Relaxed structures: Fm-3m HfC(100) on P63/mmc Hf(10-10)

3 cells of HfC(100) on 2 of Hf(10-10), with [011] along [1-210]; the film is strained by +2.2% and −2.8% in the plane and +0.2% along its normal. The learned potential PET-MAD placed the film on the substrate, for up to three pairs of terminations. DFT then relaxed up to 6 Å on each side of the interface, with the rest of the substrate held and the rest of the film rigid, and the same atoms of each slab alone.

The interface (15 C and 35 Hf atoms), relaxed in r2SCAN+rVV10:
50
Lattice="3.1827 0 0 0 10.0441 0 0 0 38.4" pbc="T T F"
Hf 3.165 3.772 7.551
Hf 3.165 8.793 7.551
Hf 1.576 1.257 8.441
Hf 1.576 6.279 8.441
Hf 1.582 3.771 10.22
Hf 1.582 8.793 10.22
Hf 3.175 1.257 11.165
Hf 3.175 6.279 11.165
Hf 0 3.767 12.992
Hf 0 8.789 12.992
Hf 1.591 1.255 13.91
Hf 1.591 6.278 13.91
Hf 1.591 3.765 15.642
Hf 1.591 8.787 15.864
Hf 0 1.206 16.677
Hf 0 6.323 16.678
Hf 0.001 3.763 18.162
Hf 0.001 8.783 18.96
Hf 1.593 1.565 19.376
Hf 1.593 5.959 19.377
C 1.593 8.782 21.177
C 1.593 2.027 21.567
Hf 0.002 3.76 21.56
C 1.593 5.494 21.567
Hf 0.002 0.381 21.732
Hf 0.002 7.139 21.732
C 0.002 0.389 23.916
Hf 1.593 2.106 23.924
C 0.002 3.76 23.858
Hf 1.593 5.414 23.924
C 0.002 7.131 23.916
Hf 1.594 8.782 24.031
Hf 0.002 0.412 26.248
C 1.593 2.086 26.248
Hf 0.002 3.76 26.248
C 1.593 5.434 26.248
Hf 0.002 7.108 26.248
C 1.593 8.782 26.248
Hf 1.594 2.086 28.525
Hf 1.594 5.434 28.525
Hf 1.594 8.782 28.525
C 0 0.41 28.581
C 0 3.758 28.581
C 0 7.106 28.581
Hf 0.001 0.411 30.785
Hf 0.001 3.759 30.785
Hf 0.001 7.107 30.785
C 1.592 2.082 30.865
C 1.592 5.43 30.865
C 1.592 8.778 30.865

The strained slab of Fm-3m HfC(100) alone (15 C and 15 Hf atoms), relaxed in r2SCAN+rVV10:
30
Lattice="3.1827 0 0 0 10.0441 0 0 0 22.4" pbc="T T F"
Hf 0.006 0.401 6.643
C 1.597 2.074 6.574
Hf 0.006 3.749 6.643
C 1.597 5.422 6.574
Hf 0.006 7.097 6.643
C 1.597 8.77 6.574
C 0.006 0.401 8.874
Hf 1.598 2.075 8.894
C 0.006 3.749 8.874
Hf 1.598 5.423 8.894
C 0.006 7.097 8.874
Hf 1.598 8.771 8.894
Hf 0.006 0.401 11.201
C 1.597 2.075 11.201
Hf 0.006 3.749 11.201
C 1.597 5.423 11.201
Hf 0.006 7.097 11.201
C 1.597 8.771 11.201
C 0.004 0.398 13.533
Hf 1.598 2.075 13.478
C 0.004 3.746 13.533
Hf 1.598 5.423 13.478
C 0.004 7.094 13.533
Hf 1.598 8.771 13.478
Hf 0.005 0.4 15.737
Hf 0.005 3.748 15.737
Hf 0.005 7.096 15.737
C 1.596 2.071 15.818
C 1.596 5.419 15.818
C 1.596 8.767 15.818
